Relaxed structures: Fm-3m Ag(100) on P4/nmm BiOCl(001)

9 cells of Ag(100) on 5 of BiOCl(001), with [01-1] along [120]; the film is strained by +0.5% and +0.5% in the plane and −0.8% along its normal. The learned potential PET-MAD placed the film on the substrate, for up to three pairs of terminations. DFT then relaxed up to 6 Å on each side of the interface, with the rest of the substrate held and the rest of the film rigid, and the same atoms of each slab alone.

The interface (Ag54Bi30Cl30O30), relaxed in r2SCAN+rVV10:
144
Lattice="3.8929 7.7858 0 -7.7858 3.8929 0 0 0 46.08" pbc="T T F"
Cl -5.84 3.897 6.759
Cl -1.947 3.897 6.759
Cl 1.946 3.897 6.759
Cl -1.947 7.79 6.759
Cl 1.946 7.79 6.759
Bi -0.005 1.946 8.134
Bi -3.898 5.839 8.134
Bi -0.005 5.839 8.134
Bi -3.898 9.732 8.134
Bi -0.005 9.732 8.134
O -0.001 0.004 9.389
O -1.948 1.949 9.387
O -3.894 3.897 9.389
O -0.001 3.897 9.389
O -5.841 5.842 9.387
O -1.948 5.842 9.387
O 1.945 5.842 9.387
O -3.894 7.79 9.389
O -0.001 7.79 9.389
O -1.948 9.735 9.387
Bi -5.841 3.898 10.637
Bi -1.949 3.898 10.637
Bi 1.944 3.898 10.637
Bi -1.949 7.79 10.637
Bi 1.944 7.79 10.637
Cl -3.893 1.946 11.977
Cl 0 1.947 11.977
Cl -3.893 5.839 11.977
Cl 0 5.839 11.977
Cl -3.893 9.732 11.977
Cl -5.839 3.893 14.151
Cl -1.947 3.893 14.151
Cl 1.947 3.893 14.151
Cl -1.947 7.786 14.151
Cl 1.947 7.786 14.151
Bi -3.893 1.946 15.482
Bi 0 1.947 15.482
Bi -3.893 5.839 15.482
Bi 0 5.839 15.482
Bi -3.893 9.732 15.482
O 0 0 16.74
O -1.947 1.946 16.74
O -3.893 3.893 16.74
O 0 3.893 16.74
O -5.839 5.839 16.74
O -1.947 5.839 16.74
O 1.947 5.839 16.74
O -3.893 7.786 16.74
O 0 7.786 16.74
O -1.946 9.732 16.74
Bi -5.839 3.893 17.998
Bi -1.947 3.893 17.998
Bi 1.947 3.893 17.998
Bi -1.947 7.786 17.998
Bi 1.947 7.786 17.998
Cl -3.893 1.946 19.328
Cl 0 1.947 19.328
Cl -3.893 5.839 19.328
Cl 0 5.839 19.328
Cl -3.893 9.732 19.328
Cl -5.839 3.893 21.503
Cl -1.947 3.893 21.503
Cl 1.947 3.893 21.503
Cl -1.947 7.786 21.503
Cl 1.947 7.786 21.503
Bi -3.893 1.947 22.811
Bi -0.002 1.947 22.806
Bi -3.894 5.838 22.806
Bi 0 5.842 22.806
Bi -3.891 9.732 22.806
O 0 0 24.066
O -1.944 1.95 24.065
O -3.896 3.895 24.065
O 0.001 3.896 24.064
O -5.842 5.841 24.064
O -1.946 5.84 24.065
O 1.949 5.839 24.064
O -3.894 7.784 24.064
O 0.003 7.784 24.065
O -1.948 9.729 24.065
Bi -5.84 3.898 25.297
Bi -1.941 3.894 25.297
Bi 1.947 3.894 25.295
Bi -1.952 7.786 25.297
Bi 1.946 7.781 25.297
Cl -3.892 1.946 26.627
Cl -0.009 1.965 26.679
Cl -3.912 5.831 26.678
Cl 0.019 5.852 26.681
Cl -3.882 9.712 26.68
Ag -3.839 1.929 29.346
Ag -6.43 3.241 29.346
Ag 0.05 3.235 29.329
Ag -2.529 4.518 29.347
Ag -5.146 5.818 29.328
Ag 1.357 5.825 29.329
Ag -1.261 7.125 29.345
Ag -3.837 8.411 29.329
Ag 2.641 8.402 29.345
Ag -1.893 2.577 31.311
Ag -4.489 3.877 31.311
Ag -7.08 5.175 31.314
Ag -0.594 5.169 31.315
Ag -3.194 6.475 31.314
Ag -5.787 7.768 31.291
Ag 0.701 7.767 31.31
Ag -1.895 9.065 31.31
Ag -4.494 10.361 31.315
Ag -1.246 0.633 33.343
Ag -3.841 1.928 33.336
Ag -6.435 3.224 33.343
Ag 0.057 3.226 33.339
Ag -2.545 4.524 33.344
Ag -5.138 5.826 33.339
Ag 1.35 5.818 33.339
Ag -1.243 7.12 33.343
Ag -3.844 8.417 33.339
Ag -1.894 2.578 35.391
Ag -4.489 3.875 35.391
Ag -7.085 5.173 35.391
Ag -0.596 5.173 35.391
Ag -3.192 6.471 35.391
Ag -5.787 7.768 35.391
Ag 0.701 7.768 35.391
Ag -1.894 9.066 35.391
Ag -4.489 10.363 35.391
Ag -1.249 0.629 37.424
Ag -3.844 1.927 37.424
Ag -6.439 3.225 37.424
Ag 0.049 3.225 37.424
Ag -2.546 4.522 37.424
Ag -5.141 5.82 37.424
Ag 1.347 5.82 37.424
Ag -1.249 7.117 37.424
Ag -3.844 8.415 37.424
Ag -1.898 2.578 39.416
Ag -4.493 3.875 39.416
Ag -7.088 5.173 39.416
Ag -0.6 5.173 39.416
Ag -3.196 6.471 39.416
Ag -5.791 7.768 39.416
Ag 0.697 7.768 39.416
Ag -1.898 9.066 39.416
Ag -4.493 10.364 39.416

The strained slab of Fm-3m Ag(100) alone (Ag54), relaxed in r2SCAN+rVV10:
54
Lattice="3.8929 7.7858 0 -7.7858 3.8929 0 0 0 24" pbc="T T F"
Ag -1.244 0.63 6.966
Ag -3.839 1.928 6.966
Ag -6.434 3.225 6.966
Ag 0.054 3.225 6.966
Ag -2.541 4.523 6.966
Ag -5.136 5.821 6.966
Ag 1.352 5.821 6.966
Ag -1.244 7.119 6.966
Ag -3.839 8.416 6.966
Ag -1.892 2.576 8.941
Ag -4.487 3.874 8.941
Ag -7.083 5.172 8.941
Ag -0.594 5.172 8.941
Ag -3.19 6.469 8.941
Ag -5.785 7.767 8.941
Ag 0.703 7.767 8.941
Ag -1.892 9.065 8.941
Ag -4.487 10.362 8.941
Ag -1.242 0.629 10.965
Ag -3.838 1.927 10.965
Ag -6.433 3.225 10.965
Ag 0.055 3.225 10.965
Ag -2.54 4.522 10.965
Ag -5.135 5.82 10.965
Ag 1.353 5.82 10.965
Ag -1.243 7.118 10.965
Ag -3.838 8.415 10.965
Ag -1.891 2.575 13.012
Ag -4.486 3.873 13.012
Ag -7.081 5.171 13.012
Ag -0.593 5.171 13.012
Ag -3.188 6.468 13.012
Ag -5.783 7.766 13.012
Ag 0.705 7.766 13.012
Ag -1.891 9.063 13.012
Ag -4.486 10.361 13.012
Ag -1.245 0.627 15.046
Ag -3.84 1.925 15.046
Ag -6.436 3.222 15.046
Ag 0.053 3.222 15.046
Ag -2.543 4.52 15.046
Ag -5.138 5.818 15.046
Ag 1.35 5.818 15.046
Ag -1.245 7.115 15.046
Ag -3.84 8.413 15.046
Ag -1.895 2.575 17.037
Ag -4.49 3.873 17.037
Ag -7.085 5.171 17.037
Ag -0.597 5.171 17.037
Ag -3.192 6.468 17.037
Ag -5.787 7.766 17.037
Ag 0.701 7.766 17.037
Ag -1.895 9.064 17.037
Ag -4.49 10.361 17.037
